Relaxed structures: TeO2 on BiOBr

In the stack, the two sheets are strained by up to about 3% to share a cell.

The stack (Bi20Br20O60Te20), relaxed in r2SCAN+rVV10:
120
Lattice="12.0597 0 0 0.3376 12.3056 0 0 0 26.8041" pbc="T T F"
Br 10.269 0.616 6.966
Br 6.681 1.844 6.966
Br 3.099 3.076 6.967
Br 11.577 4.308 6.966
Br 7.989 5.537 6.966
Br 4.406 6.769 6.967
Br 0.823 7.997 6.967
Br 9.298 9.229 6.966
Br 5.713 10.461 6.967
Br 2.129 11.69 6.967
Bi 4.237 0.615 8.58
Bi 0.654 1.845 8.58
Bi 9.129 3.076 8.578
Bi 5.545 4.307 8.578
Bi 1.961 5.539 8.58
Bi 10.435 6.768 8.578
Bi 6.854 7.998 8.578
Bi 3.268 9.228 8.58
Bi 11.743 10.462 8.578
Bi 8.16 11.692 8.578
O 0.002 0 9.825
O 8.474 1.232 9.822
O 4.889 2.461 9.827
O 1.309 3.692 9.829
O 9.785 4.922 9.822
O 6.196 6.152 9.823
O 2.613 7.384 9.83
O 11.092 8.614 9.825
O 7.505 9.845 9.824
O 3.921 11.074 9.83
O 6.028 -0.001 9.874
O 2.446 1.232 9.879
O 10.924 2.463 9.871
O 7.335 3.691 9.868
O 3.752 4.921 9.878
O 0.17 6.154 9.876
O 8.645 7.384 9.868
O 5.059 8.614 9.875
O 1.476 9.845 9.878
O 9.952 11.074 9.868
Bi 10.265 0.61 11.123
Bi 6.688 1.851 11.12
Bi 3.102 3.077 11.122
Bi 11.57 4.304 11.115
Bi 7.989 5.538 11.123
Bi 4.412 6.768 11.123
Bi 0.819 7.999 11.12
Bi 9.299 9.229 11.119
Bi 5.716 10.463 11.114
Bi 2.125 11.689 11.124
Br 0.644 1.849 12.735
Br 9.125 3.074 12.706
Br 5.561 4.308 12.737
Br 1.956 5.535 12.749
Br 10.422 6.773 12.715
Br 6.856 7.986 12.707
Br 3.273 9.229 12.748
Br 11.736 10.473 12.733
Br 8.172 11.69 12.702
Br 4.242 0.611 12.751
O 8.864 1.543 15.834
O 2.356 1.798 15.833
O 4.096 4.008 15.836
O 9.657 4.267 15.845
O 4.902 6.717 15.82
O 12.208 9.168 15.836
O 1.899 11.393 15.821
O 11.429 6.467 15.858
O 6.657 8.936 15.853
O 7.437 11.645 15.866
Te 0.753 0.723 16.381
Te 4.159 2.081 16.384
Te 8.055 3.183 16.384
Te 11.466 4.539 16.389
Te 3.293 5.649 16.385
Te 6.704 7.002 16.381
Te 10.603 8.102 16.385
Te 1.952 9.463 16.387
Te 5.837 10.57 16.392
Te 9.252 11.92 16.388
O 4.158 0.213 17.46
O 6.535 2.105 17.46
O 11.46 2.678 17.46
O 1.774 4.567 17.461
O 6.704 5.136 17.458
O 9.08 7.027 17.458
O 1.948 7.599 17.464
O 4.323 9.489 17.464
O 9.251 10.059 17.46
O 11.624 11.948 17.459
O 8.53 0.123 18.172
O 1.39 0.694 18.166
O 3.767 2.582 18.17
O 8.693 3.157 18.168
O 11.072 5.045 18.172
O 3.937 5.617 18.167
O 6.312 7.504 18.166
O 11.236 8.081 18.17
O 1.555 9.971 18.169
O 6.477 10.539 18.177
Te 3.768 0.72 19.246
Te 7.173 2.08 19.245
Te 11.069 3.183 19.246
Te 2.414 4.54 19.245
Te 6.313 5.643 19.242
Te 9.718 7.001 19.243
Te 1.558 8.104 19.247
Te 4.965 9.462 19.248
Te 8.861 10.565 19.246
Te 12.264 11.923 19.243
O 5.571 1.007 19.797
O 11.12 1.255 19.796
O 0.812 3.469 19.798
O 6.365 3.716 19.798
O 8.115 5.93 19.795
O 1.607 6.177 19.797
O 3.36 8.389 19.799
O 8.91 8.638 19.795
O 10.663 10.851 19.799
O 4.153 11.098 19.798
